Relaxed surfaces of OsHf16Zn15O48 (P1)

Miller indices refer to the conventional cell with roughly a = 9.4 Å, b = 9.4 Å, c = 11.4 Å, alpha = 85.2°, beta = 69.8°, gamma = 96.2°. A slab's termination, or an adsorbate's site, needn't be the most stable one. Unless it was free, the lattice is the bulk crystal's, which may come from another functional.

A (101) slab (32 Hf, 96 O, 2 Os and 30 Zn atoms), relaxed in r2SCAN with the first 79 atoms held:
160
Lattice="9.3733 0 0 1.9566 11.8184 0 0 0 31.6213" pbc="T T F"
O 0.871 1.124 11.723
O 9.219 10.07 11.754
Hf 10.863 11.399 11.894
O 8.491 3.299 11.975
Zn 4.493 4.033 12.069
O 5.065 0.624 12.283
Hf 1.169 3.124 12.468
O 6.382 5.447 12.479
O 3.167 2.64 12.647
Zn 6.356 7.419 12.592
O 1.342 5.135 12.796
O 4.463 7.997 12.794
Hf 2.91 6.63 12.896
O 2.566 10.145 13.149
Zn 8.019 10.919 13.095
O 8.488 7.491 13.279
O 7.838 0.453 13.501
Zn 7.699 2.43 13.569
Hf 4.703 10.008 13.614
O 6.676 9.583 13.716
O 5.827 3.045 13.818
O 2.817 0.189 13.951
O 4.063 5.237 13.973
Hf 4.408 1.596 14.064
Zn 9.439 5.931 14.086
O 0.586 2.523 14.331
O 1.908 7.358 14.533
Hf 6.113 5.024 14.554
O 8.109 4.602 14.727
Zn 1.771 9.328 14.779
O 6.273 7.037 14.917
O 9.258 9.913 14.868
O 5.541 0.286 15.135
Hf 7.846 8.465 15.091
Zn 1.509 0.994 15.201
O 4.114 9.359 15.439
Hf 7.611 0.072 15.592
O 3.401 2.472 15.616
Zn 3.26 4.444 15.585
O 1.367 4.95 15.843
O 2.179 11.418 15.779
O 7.733 2.084 15.954
Hf 9.307 3.515 16.101
O 8.974 7.129 16.165
Zn 5.027 7.794 16.282
O 5.495 4.457 16.428
Hf 1.661 6.895 16.622
O 6.861 9.292 16.674
O 3.644 6.454 16.785
Zn 6.72 11.274 16.769
O 2.858 0.008 16.939
O 1.82 8.926 16.979
O 1.07 2.15 17.145
Zn 6.441 2.91 17.228
Hf 3.413 10.362 17.173
O 8.99 11.295 17.473
Hf 3.14 1.99 17.667
O 8.277 4.351 17.66
Zn 8.079 6.318 17.734
O 5.139 1.544 17.855
O 6.212 6.888 17.966
O 3.213 3.97 18.121
Hf 4.748 5.383 18.239
O 4.542 9.069 18.257
Zn 9.915 9.731 18.297
O 1.17 6.29 18.499
Hf 6.609 8.845 18.746
O 2.37 11.181 18.733
Zn 0.292 1.341 18.785
O 8.596 8.368 18.896
O 7.787 1.929 19.015
O 6.728 10.864 19.109
Hf 6.358 0.467 19.235
O 5.995 4.116 19.258
O 2.544 1.398 19.529
Hf 8.073 3.917 19.724
Os 2.28 4.968 19.752
O 3.885 6.376 19.842
Zn 3.759 8.362 19.927
O 9.01 6.868 7.17
O 2.202 9.322 7.34
Hf 10.442 7.822 7.988
O 10.268 11.767 8.046
Zn 7.433 6.743 8.143
O 6.331 8.255 8.149
Zn 4.197 0.242 8.235
O 1.173 1.438 8.295
O 4.779 10.808 8.334
Hf 2.724 10.974 8.28
O 5.486 1.606 8.358
O 3.818 4.153 8.522
Zn 5.76 3.534 8.573
Zn 8.525 1.718 8.793
O 2.191 6.405 8.826
Hf 2.465 2.732 9.085
O 7.752 3.413 9.076
O 6.138 5.574 9.186
Zn 9.153 10.721 9.221
Hf 4.16 6.13 9.38
O 9.404 8.757 9.364
Hf 5.856 9.371 9.586
O 7.255 11.002 9.607
O 4.19 8.111 9.903
O 3.508 1.428 10.075
O 2.306 10.455 10.163
Hf 5.706 1.196 10.435
O 1.485 3.704 10.434
Zn 1.269 5.66 10.455
O 7.616 0.666 10.572
O 8.749 6.098 10.558
O 5.735 3.203 10.831
Hf 7.448 4.517 10.773
O 6.973 8.351 10.998
O 3.664 5.589 11.184
Hf 8.957 8.122 11.295
O 1.651 7.596 11.525
Os 3.239 9.058 11.451
O 4.836 10.374 11.495
Zn 2.719 0.513 11.585
O 0.669 3.468 19.892
O 8.148 5.899 20.031
O 1.825 8.735 20.067
Zn 5.19 11.504 20.054
Hf 9.863 7.182 20.216
O 9.403 11.038 20.375
Zn 5.065 3.203 20.579
O 5.947 8.433 20.713
Hf 2.02 10.675 20.794
O 5.382 1.357 20.854
O 4.106 10.357 21.121
O 3.44 3.912 21.22
Zn 6.867 6.82 21.173
Hf 1.888 2.532 21.304
O 0.539 0.8 21.423
O 1.55 5.994 21.479
O 7.482 3.392 21.642
O 8.642 7.739 21.849
Hf 3.508 5.917 22.218
O 5.685 5.616 22.26
Zn 8.893 10.633 22.415
O 3.094 1.288 22.526
Zn 8.558 1.741 22.562
O 3.812 7.863 22.564
O 10.766 10.185 22.6
Hf 5.44 9.237 22.714
O 6.883 10.824 22.652
Hf 5.144 1.081 22.809
O 0.672 3.01 22.844
Zn 3.784 11.725 22.929
O 7.1 0.691 23.099
Hf 6.767 4.299 23.189
Zn 0.949 4.761 23.563
O 5.523 2.903 23.674
Zn 2.396 8.907 23.701
O 2.718 5.287 23.824
Hf 8.539 7.436 23.761
O 8.414 5.382 23.901
O 6.709 8.214 23.855
O 4.073 10.147 23.898
O 10.184 8.105 24.424

A (101) slab (32 Hf, 96 O, 2 Os and 30 Zn atoms), relaxed in r2SCAN with the first 78 atoms held:
160
Lattice="9.3733 0 0 1.9566 11.8184 0 0 0 31.5741" pbc="T T F"
O 2.817 0.189 11.827
O 4.063 5.237 11.849
Hf 4.408 1.596 11.94
Zn 9.439 5.931 11.963
O 0.586 2.523 12.208
Hf 6.113 5.024 12.43
O 1.908 7.358 12.41
O 8.109 4.602 12.604
Zn 1.771 9.328 12.655
O 9.258 9.913 12.745
O 6.273 7.037 12.793
O 5.541 0.286 13.012
Hf 7.846 8.465 12.967
Zn 1.509 0.994 13.077
O 4.114 9.359 13.315
Hf 7.611 0.072 13.468
O 3.401 2.472 13.493
Zn 3.26 4.444 13.461
O 1.367 4.95 13.719
O 2.179 11.418 13.655
O 7.733 2.084 13.831
Hf 9.307 3.515 13.977
O 8.974 7.129 14.041
Zn 5.027 7.794 14.158
O 5.495 4.457 14.304
Hf 1.661 6.895 14.498
O 6.861 9.292 14.55
Zn 6.72 11.274 14.646
O 3.644 6.454 14.661
O 2.858 0.008 14.815
O 1.82 8.926 14.855
O 1.07 2.15 15.021
Hf 3.413 10.362 15.049
Zn 6.441 2.91 15.104
O 8.99 11.295 15.349
Hf 3.14 1.99 15.543
O 8.277 4.351 15.537
Zn 8.079 6.318 15.611
O 5.139 1.544 15.732
O 6.212 6.888 15.843
O 3.213 3.97 15.998
Hf 4.748 5.383 16.116
O 4.542 9.069 16.133
Zn 9.915 9.731 16.174
O 1.17 6.29 16.375
Hf 6.609 8.845 16.622
O 2.37 11.181 16.609
Zn 0.292 1.341 16.661
O 8.596 8.368 16.772
O 7.787 1.929 16.892
O 6.728 10.864 16.985
Hf 6.358 0.467 17.111
O 5.995 4.116 17.135
O 2.544 1.398 17.406
Hf 8.073 3.917 17.6
Os 2.28 4.968 17.629
O 3.885 6.376 17.718
O 0.696 3.533 17.762
Zn 3.759 8.362 17.803
O 1.823 8.786 17.941
O 8.215 5.914 17.973
Hf 9.859 7.243 18.113
O 9.443 10.961 18.194
Zn 5.446 11.695 18.288
O 6.018 8.286 18.501
O 5.378 1.291 18.698
Hf 2.122 10.786 18.687
Zn 5.352 3.262 18.811
O 4.119 10.302 18.866
O 0.338 0.979 19.015
O 3.459 3.841 19.013
Hf 1.906 2.474 19.115
Zn 7.016 6.763 19.314
O 1.562 5.989 19.367
O 7.485 3.335 19.498
O 8.791 8.115 19.719
Hf 3.699 5.851 19.833
Zn 8.652 10.092 19.787
O 7.059 11.238 7.38
O 4.396 8.704 7.479
O 3.865 1.922 7.974
Hf 5.965 9.685 8.028
O 2.367 10.517 8.136
Zn 9.117 2.12 8.175
O 7.739 0.888 8.311
Hf 5.663 1.084 8.276
O 6.109 3.395 8.275
O 1.016 3.472 8.285
Zn 1.357 5.382 8.434
O 8.886 6.088 8.458
Zn 4.09 3.69 8.734
O 7.151 8.307 8.818
Hf 7.45 4.659 9.017
O 3.247 5.378 8.953
Zn 2.727 0.892 9.13
Os 3.414 9.218 9.199
O 1.806 7.801 9.346
Hf 9.157 8.027 9.369
O 4.945 10.742 9.37
O 0.857 1.149 9.643
Hf 10.801 11.357 9.601
O 9.216 10.015 9.651
O 8.421 3.342 10.037
O 5.243 0.658 10.162
Hf 1.249 3.121 10.396
O 6.485 5.597 10.386
O 3.172 2.622 10.521
Zn 6.335 7.558 10.495
O 4.43 7.94 10.644
O 1.288 5.14 10.717
Hf 2.98 6.482 10.692
O 2.526 10.12 10.966
Zn 8.069 10.899 11.014
O 8.58 7.515 11.176
O 7.843 0.411 11.415
Hf 4.626 10.04 11.434
Zn 7.646 2.343 11.518
O 6.653 9.527 11.544
O 5.85 3.032 11.82
O 5.648 5.464 19.998
O 6.789 10.678 20.031
Zn 8.228 1.628 20.085
O 3.018 1.084 20.227
O 3.637 7.856 20.252
Hf 5.327 9.266 20.255
Zn 9.76 5.165 20.619
O 10.843 10.22 20.58
Hf 5.065 0.795 20.738
O 0.863 3.292 20.761
Zn 1.837 8.376 20.805
O 5.242 2.856 20.969
O 7.117 0.458 21.082
O 8.091 5.761 21.194
Hf 6.705 4.255 21.415
O 6.344 8.011 21.382
O 3.086 5.194 21.667
O 4.491 10.317 21.807
Zn 2.312 0.475 22.036
O 10.376 7.219 22.129
Hf 8.19 7.723 22.133
O 0.325 0.816 22.41
O 8.718 9.651 22.393
O 7.894 2.982 22.539
Zn 4 3.386 22.484
Hf 10.379 10.982 22.607
O 4.89 0.688 22.717
Hf 0.644 2.855 22.699
O 2.538 2.269 22.901
O 5.496 4.617 22.983
Zn 6.707 1.527 23.068
Hf 2.257 6.117 23.142
Hf 4.237 9.315 23.509
O 1.135 4.61 23.635
Zn 5.726 6.411 23.628
O 2.377 9.951 23.633
O 3.926 7.249 23.722
Zn 7.387 10.806 23.686
O 7.44 7.096 23.769
O 9.174 11.759 23.988
O 5.774 10.039 24.348

A (001) slab (16 Hf, 48 O, 1 Os and 15 Zn atoms), relaxed in r2SCAN with the first 30 atoms held:
80
Lattice="9.3733 0 0 1.004 9.3206 0 0 0 25.5628" pbc="T T F"
Hf 3.669 6.33 10.781
O 1.608 6.843 10.786
O 3.178 4.38 11.077
O 8.22 5.123 11.374
Zn 7.035 7.035 11.434
O 0.849 2.782 11.452
Hf 9.854 8.4 11.504
O 5.893 3.216 11.752
O 7.68 0.808 11.891
O 3.57 1.567 12.141
Zn 3.779 9.064 12.136
Hf 5.707 1.089 12.226
O 6.122 8.487 12.459
Hf 2.494 3.249 12.704
O 1.892 9.245 12.701
Zn 9.023 1.96 12.81
O 3.828 6.915 12.758
O 8.868 7.352 12.95
O 1.23 4.951 13.113
Hf 8.617 5.298 13.473
O 6.55 5.835 13.456
Zn 5.767 4.026 13.568
O 8.026 3.367 13.811
O 3.831 4.091 14.009
Zn 2.55 6.094 14.066
Hf 5.42 7.382 14.13
O 5.777 1.679 14.165
O 1.426 2.2 14.201
O 4.187 9.101 14.453
Zn 8.728 8.15 14.766
O 9.897 6.868 7.639
O 3.038 9.094 7.592
O 8.696 9.244 7.703
Hf 1.815 5.473 7.856
Zn 1.234 8.826 7.948
O 5.953 7.914 8.041
Hf 7.919 7.453 8.299
Zn 5.379 5.862 8.375
O 7.325 5.484 8.459
O 3.457 6.096 8.625
Hf 4.564 9.295 8.764
Zn 7.031 1.119 9.034
O 5.2 3.733 8.991
O 1.008 4.227 9.033
O 2.776 1.896 9.259
O 8.106 2.678 9.388
Hf 0.76 2.166 9.625
O 5.293 0.948 9.849
O 0.195 0.285 9.859
Hf 6.863 4.159 10.053
O 8.276 7.832 10.166
O 3.997 8.346 10.347
Os 4.258 2.684 10.46
O 5.647 5.957 10.539
Zn 0.725 5.11 10.853
Hf 1.31 0.271 14.768
O 8.509 0.58 14.879
O 1.691 7.528 15.144
O 8.825 5.946 15.436
O 6.891 7.99 15.38
Hf 7.251 2.057 15.547
O 4.345 6.359 15.681
O 6.045 3.865 15.853
Hf 4.098 4.276 15.978
Zn 1.189 2.874 16.328
O 2.021 4.757 16.274
O 8.643 3.167 16.644
O 1.352 0.89 16.727
Hf 1.044 6.446 16.651
Zn 7.599 4.797 16.768
O 6.383 0.955 16.999
O 3.478 2.717 16.955
Zn 4.436 1.182 17.141
Zn 4.064 7.523 17.254
Hf 7.151 8.082 17.33
O 9.194 7.978 17.535
Zn 1.367 9.057 17.739
O 6.896 6.214 17.757
O 2.343 7.322 17.946
O 5.314 8.741 17.888

A (011) slab (32 Hf, 96 O, 2 Os and 30 Zn atoms), relaxed in r2SCAN with the first 77 atoms held:
160
Lattice="9.3745 0 0 4.4457 13.2256 0 0 0 30.5884" pbc="T T F"
Hf 9.087 0.066 11.761
Zn 3.053 1.037 11.909
O 7.317 3.552 11.95
O 2.157 2.791 12.117
O 7.846 6.26 12.089
Hf 7.35 11.176 12.224
O 2.82 5.802 12.339
Zn 10.664 12.206 12.348
O 8.478 9.473 12.359
O 3.164 8.571 12.586
Hf 10.528 9.057 12.691
Zn 4.472 10.059 12.842
O 8.763 12.559 12.807
O 12.915 11.799 13.015
O 4.892 2.057 13.088
O 9.247 1.565 13.17
Hf 4.413 6.921 13.186
Zn 7.693 7.868 13.209
O 5.561 5.243 13.359
O 9.613 4.308 13.548
Hf 7.63 4.807 13.649
O 5.841 8.268 13.785
Zn 10.905 5.794 13.86
O 9.96 7.543 13.929
O 6.33 11.04 13.991
Hf 1.463 2.659 14.123
O 10.629 10.486 14.143
O 2.564 0.941 14.294
Zn 4.782 3.656 14.27
O 6.615 0.06 14.424
Hf 4.631 0.532 14.552
Zn 7.974 1.492 14.721
O 2.876 3.99 14.739
O 7.045 3.266 14.877
O 7.762 6.303 15.043
O 3.422 6.752 14.954
Hf 12.173 11.592 15.042
O 4.04 9.962 15.172
Zn 6.123 12.625 15.156
O 8.121 9.131 15.418
Hf 6.13 9.535 15.464
O 13.626 12.995 15.635
O 8.595 12.191 15.755
O 9.824 2.501 15.89
Hf 9.319 7.493 15.948
O 4.782 2 15.985
O 10.476 5.726 16.087
Zn 3.4 8.34 16.131
Os 9.704 10.403 16.072
O 5.155 4.784 16.327
Hf 3.156 5.248 16.436
Zn 6.484 6.254 16.566
O 10.876 8.694 16.61
O 5.531 8.011 16.727
Hf 6.357 3.116 16.891
O 6.259 10.998 16.877
O 11.309 11.531 16.925
Zn 9.675 4.15 16.987
O 7.509 1.444 17.069
O 2.182 0.47 17.229
Hf 9.572 0.978 17.359
Zn 3.479 1.947 17.485
O 7.787 4.453 17.5
O 2.573 3.714 17.662
O 8.339 7.194 17.722
Hf 7.909 12.019 17.721
O 3.319 6.728 17.843
O 8.988 10.285 18.082
Zn 11.183 13.152 18.072
O 3.722 9.518 18.237
O 4.799 0.176 18.432
Hf 11.122 9.932 18.401
Zn 5.069 10.976 18.473
O 13.43 12.692 18.616
O 5.36 2.947 18.682
O 9.699 2.431 18.795
Hf 4.896 7.833 18.777
O 6.325 3.639 6.734
Zn 5.212 2.275 6.95
O 4.253 0.867 7.303
O 8.608 1.605 7.803
O 9.606 3.872 7.865
Hf 7.574 3.513 8.187
O 9.737 6.737 8.199
O 6.169 10.079 8.571
O 2.035 0.185 8.665
Hf 1.027 1.888 8.667
Os 10.593 5.259 8.698
O 9.939 9.742 8.66
O 10.561 12.434 8.928
Zn 7.585 0.449 8.98
Hf 8.607 13.108 9.006
Zn 8.126 9.797 9.069
O 2.315 3.369 9.165
Zn 5.636 11.78 9.254
O 6.601 2.253 9.351
O 7.461 5.137 9.432
O 2.825 5.886 9.486
Hf 11.403 10.61 9.468
O 3.489 9.095 9.564
O 7.408 8.034 9.795
Hf 5.489 8.802 9.944
O 13.187 12.187 9.902
Hf 8.781 6.65 10.218
O 7.917 11.506 10.177
O 4.29 1.18 10.448
O 9.509 1.692 10.405
O 10.078 4.803 10.583
Zn 2.79 7.524 10.581
Zn 6.115 5.442 10.837
O 4.82 3.987 10.859
Hf 2.891 4.28 10.933
O 5.015 7.084 11.124
O 10.274 7.736 11.071
Hf 5.923 2.242 11.265
O 5.745 10.055 11.418
O 10.889 10.594 11.352
Zn 9.221 3.253 11.536
O 7.048 0.557 11.57
O 6.124 12.855 11.825
O 5.993 6.162 18.698
Zn 11.027 6.753 18.758
O 9.996 5.206 19.014
Zn 8.278 8.664 18.962
Hf 7.98 5.671 19.197
Zn 5.013 4.653 19.502
O 6.398 9.071 19.471
O 6.815 11.808 19.599
Hf 1.815 3.57 19.684
O 10.637 8.4 19.68
O 3.059 1.976 19.913
O 11.201 11.32 19.932
O 7.155 0.905 20.284
Hf 5.095 1.493 20.279
O 3.262 4.955 20.375
O 8.44 7.202 20.469
Hf 12.901 12.483 20.526
Zn 8.785 2.078 20.603
O 6.857 4.732 20.638
O 4.22 7.559 20.639
Zn 2.33 0.309 20.71
O 4.572 10.798 20.91
Zn 9.589 11.595 20.949
Hf 6.661 10.262 21.003
O 0.475 0.444 21.235
O 9.938 3.449 21.279
O 8.683 9.912 21.298
O 8.682 13.18 21.304
Hf 9.841 8.07 21.638
O 5.368 2.669 21.838
Hf 3.199 6.356 21.856
Zn 4.068 9.193 21.954
O 10.515 6.168 22.115
O 11.771 8.349 22.345
Hf 6.123 4.363 22.425
Zn 9.29 4.752 22.516
O 5.958 9.256 22.569
O 4.621 5.609 22.936
Zn 7.496 8.195 23.274
O 7.746 4.359 23.428

A (011) slab (32 Hf, 96 O, 2 Os and 30 Zn atoms), relaxed in r2SCAN with the first 77 atoms held:
160
Lattice="9.3745 0 0 4.4457 13.2256 0 0 0 30.5884" pbc="T T F"
Hf 9.087 0.066 11.761
Zn 3.053 1.037 11.909
O 7.317 3.552 11.95
O 2.157 2.791 12.117
O 7.846 6.26 12.089
Hf 7.35 11.176 12.224
O 2.82 5.802 12.339
Zn 10.664 12.206 12.348
O 8.478 9.473 12.359
O 3.164 8.571 12.586
Hf 10.528 9.057 12.691
Zn 4.472 10.059 12.842
O 8.763 12.559 12.807
O 12.915 11.799 13.015
O 4.892 2.057 13.088
O 9.247 1.565 13.17
Hf 4.413 6.921 13.186
Zn 7.693 7.868 13.209
O 5.561 5.243 13.359
O 9.613 4.308 13.548
Hf 7.63 4.807 13.649
O 5.841 8.268 13.785
Zn 10.905 5.794 13.86
O 9.96 7.543 13.929
O 6.33 11.04 13.991
Hf 1.463 2.659 14.123
O 10.629 10.486 14.143
O 2.564 0.941 14.294
Zn 4.782 3.656 14.27
O 6.615 0.06 14.424
Hf 4.631 0.532 14.552
Zn 7.974 1.492 14.721
O 2.876 3.99 14.739
O 7.045 3.266 14.877
O 7.762 6.303 15.043
O 3.422 6.752 14.954
Hf 12.173 11.592 15.042
O 4.04 9.962 15.172
Zn 6.123 12.625 15.156
O 8.121 9.131 15.418
Hf 6.13 9.535 15.464
O 13.626 12.995 15.635
O 8.595 12.191 15.755
O 9.824 2.501 15.89
Hf 9.319 7.493 15.948
O 4.782 2 15.985
O 10.476 5.726 16.087
Zn 3.4 8.34 16.131
Os 9.704 10.403 16.072
O 5.155 4.784 16.327
Hf 3.156 5.248 16.436
Zn 6.484 6.254 16.566
O 10.876 8.694 16.61
O 5.531 8.011 16.727
Hf 6.357 3.116 16.891
O 6.259 10.998 16.877
O 11.309 11.531 16.925
Zn 9.675 4.15 16.987
O 7.509 1.444 17.069
O 2.182 0.47 17.229
Hf 9.572 0.978 17.359
Zn 3.479 1.947 17.485
O 7.787 4.453 17.5
O 2.573 3.714 17.662
O 8.339 7.194 17.722
Hf 7.909 12.019 17.721
O 3.319 6.728 17.843
O 8.988 10.285 18.082
Zn 11.183 13.152 18.072
O 3.722 9.518 18.237
O 4.799 0.176 18.432
Hf 11.122 9.932 18.401
Zn 5.069 10.976 18.473
O 13.43 12.692 18.616
O 5.36 2.947 18.682
O 9.699 2.431 18.795
Hf 4.896 7.833 18.777
O 6.324 3.647 6.745
Zn 5.206 2.286 6.963
O 4.238 0.882 7.308
O 8.614 1.615 7.806
O 9.625 3.885 7.832
Hf 7.579 3.515 8.187
O 9.743 6.73 8.234
O 6.166 10.076 8.565
O 2.033 0.178 8.664
Hf 1.034 1.876 8.668
Os 10.597 5.232 8.708
O 9.936 9.746 8.652
O 10.562 12.44 8.919
Zn 7.587 0.456 8.99
Hf 8.61 13.109 9.006
Zn 8.122 9.803 9.06
O 2.311 3.365 9.174
O 6.601 2.261 9.349
Zn 5.64 11.774 9.267
O 7.472 5.139 9.432
O 2.819 5.881 9.475
Hf 11.401 10.613 9.464
O 3.484 9.094 9.558
O 7.406 8.04 9.796
Hf 5.482 8.805 9.941
O 13.187 12.19 9.897
Hf 8.77 6.666 10.227
O 7.914 11.508 10.17
O 4.289 1.183 10.445
O 9.51 1.699 10.403
O 10.077 4.806 10.58
Zn 2.797 7.525 10.587
Zn 6.121 5.438 10.844
O 4.821 3.987 10.854
Hf 2.897 4.277 10.947
O 5.009 7.08 11.112
O 10.279 7.732 11.065
Hf 5.923 2.24 11.271
O 10.886 10.594 11.345
O 5.742 10.059 11.411
O 7.048 0.556 11.557
Zn 9.226 3.244 11.559
O 6.123 12.856 11.811
O 5.992 6.159 18.692
Zn 11.045 6.741 18.793
O 9.995 5.203 19.01
Zn 8.298 8.664 18.965
Hf 7.979 5.677 19.202
Zn 5.016 4.646 19.51
O 6.416 9.058 19.467
O 6.802 11.812 19.578
Hf 1.815 3.567 19.689
O 10.655 8.398 19.688
O 11.194 11.362 19.849
O 3.06 1.974 19.91
O 7.167 0.93 20.273
Hf 5.097 1.461 20.279
O 3.258 4.963 20.368
O 8.457 7.205 20.469
Zn 8.792 2.068 20.6
O 6.855 4.739 20.639
O 4.232 7.556 20.638
Hf 12.879 12.469 20.55
Zn 2.331 0.303 20.688
O 4.589 10.792 20.863
Hf 6.699 10.273 20.975
O 0.48 0.431 21.222
Zn 9.773 11.598 21.214
O 9.936 3.447 21.277
O 8.712 9.921 21.299
O 8.679 13.147 21.282
Hf 9.854 8.086 21.645
O 5.362 2.666 21.825
Hf 3.207 6.36 21.861
Zn 4.078 9.213 21.941
O 10.523 6.171 22.116
O 11.792 8.344 22.345
Hf 6.125 4.35 22.426
Zn 9.296 4.759 22.516
O 5.971 9.294 22.55
O 4.627 5.6 22.936
Zn 7.496 8.218 23.268
O 7.755 4.34 23.419

A (010) slab (32 Hf, 96 O, 2 Os and 30 Zn atoms), relaxed in r2SCAN with the first 84 atoms held:
160
Lattice="9.3745 0 0 -3.925 10.6679 0 0 0 33.5721" pbc="T T F"
Zn 5.052 0.79 11.76
Zn 3.151 6.159 11.83
Hf 5.992 7.43 12.021
Hf 7.917 2.042 12.149
O 4.711 8.974 12.841
Zn 1.861 2.653 12.95
O 6.692 3.624 12.889
O 1.861 0.27 13.019
O 4.124 1.95 13.111
O -0.102 5.537 13.068
O 2.139 7.287 13.131
Zn -0.109 7.997 13.064
O 4.925 6.04 13.209
O 6.903 0.695 13.301
Hf 4.709 3.91 13.31
Hf 2.726 9.247 13.288
O 2.64 4.425 13.408
O 0.663 9.782 13.407
O -0.045 2.564 13.519
O -2.047 7.923 13.495
Zn -3.368 9.852 14.056
Zn -1.391 4.469 14.151
Hf 3.436 0.435 14.448
Hf 1.492 5.747 14.455
Zn 4.771 6.407 15.134
Zn 6.754 1.109 15.239
O 2.234 2.022 15.21
O 0.242 7.346 15.18
O 2.853 9.283 15.331
O 9.027 0.325 15.417
O 4.841 4.007 15.352
O 7.038 5.672 15.422
Hf 0.235 2.278 15.612
O 0.501 4.39 15.602
Hf -1.767 7.62 15.594
O 5.557 8.15 15.647
O -1.486 9.731 15.611
O 7.555 2.864 15.696
O 4.866 0.966 15.818
O 2.919 6.291 15.825
Zn 3.563 2.907 16.408
Zn 1.551 8.231 16.402
Hf 4.429 9.462 16.741
Hf 6.398 4.226 16.831
O 7.149 0.389 17.48
Zn -1.631 10.112 17.55
Zn 0.479 4.704 17.554
O 5.2 5.767 17.597
O -1.666 7.628 17.631
O 0.398 2.354 17.653
O 0.619 9.355 17.741
O 2.61 4.052 17.75
Hf 5.162 0.631 17.888
O 5.417 2.771 17.892
Hf 3.209 6.024 17.912
O 3.409 8.13 17.91
O 3.112 1.196 17.99
O 1.119 6.534 18.001
O -1.42 4.622 18.144
O -3.533 10.044 18.124
Zn 8.502 1.223 18.672
Os 6.783 6.22 18.953
Hf -0.123 7.791 19.047
Hf 1.975 2.492 19.093
O -1.235 9.434 19.789
O 5.322 0.719 19.942
Zn 5.275 2.959 19.865
O 0.801 4.074 19.884
O 3.337 6.084 19.945
Zn 3.202 8.45 19.85
O 7.607 2.332 20.046
O 5.674 7.721 19.976
O 0.967 1.128 20.228
Hf -3.219 9.682 20.21
Hf -1.173 4.257 20.291
O 6.067 4.732 20.309
O 4.089 10.155 20.311
O -0.986 6.432 20.351
O 3.392 2.994 20.458
O 1.33 8.38 20.451
Zn 0.124 10.252 21.001
Zn 2.147 4.953 21.071
Hf 4.988 6.224 21.262
Hf 6.913 0.836 21.39
Hf 9.253 0.103 7.938
O 8.048 1.571 7.974
O 1.215 3.946 8.416
O 1.516 10.584 8.434
Zn 3.431 0.369 8.538
Zn 1.29 5.882 8.515
O 6.21 7.338 8.485
O -0.693 8.921 8.528
O 6.731 3.746 8.628
O 2.162 7.58 8.613
O 4.062 2.311 8.703
O 3.954 5.27 8.717
O 1.487 0.589 8.826
Hf 6.061 1.854 8.798
Zn -0.684 3.537 8.767
Hf 4.199 7.197 8.787
O 4.373 9.372 8.78
O -0.581 6.058 9.035
Os -1.706 7.538 9.644
Hf 1.011 8.991 9.64
Hf 2.863 3.686 9.679
Zn 5.797 4.666 10.001
O -0.212 10.596 10.608
O 6.375 1.728 10.698
O 1.755 5.344 10.657
O 4.327 7.335 10.725
O -2.641 8.967 10.747
O -0.703 3.525 10.807
Zn 4.211 9.661 10.772
O 6.976 5.979 10.931
Hf 1.741 0.354 11.008
O 2.096 2.358 11.01
O -0.108 7.688 11.006
O 9.047 0.651 11.097
Hf -0.215 5.408 11.085
O 4.305 4.232 11.173
O 2.329 9.491 11.199
O 3.696 7.658 22.072
Zn 1.03 1.258 22.172
O 5.782 2.458 22.229
O -2.886 9.866 22.211
O -1.074 4.29 22.318
Zn -0.943 6.689 22.312
O 3.221 0.73 22.403
O 3.883 4.826 22.409
O 1.115 6.035 22.439
Hf 3.735 2.659 22.481
Hf 1.798 8.051 22.465
O 2.022 10.142 22.536
O 8.418 1.17 22.747
O 1.658 3.073 22.715
O 6.45 6.44 22.703
O -0.31 8.488 22.737
Zn 7.046 3.339 23.517
Hf 0.487 4.333 23.783
Hf -1.53 9.753 23.807
Zn 3.513 5.227 24.297
O 3.914 3.065 24.494
O -0.761 5.985 24.582
Hf 6.601 6.46 24.646
O 1.988 8.149 24.552
Zn 1.831 10.293 24.627
Hf 8.697 1.007 24.682
O 1.258 0.633 24.824
O -0.614 3.013 24.8
O -2.407 8.349 24.934
O 6.466 1.578 25.016
Zn 3.957 8.249 25.002
O -0.035 10.384 25.037
O 1.792 5.108 25.09
O 4.622 6.554 25.141
Zn 0.845 6.819 25.122
O 6.283 4.414 25.211
O 3.801 10.041 25.272
Hf 5.279 2.839 25.774
Zn 2.974 1.133 26.072
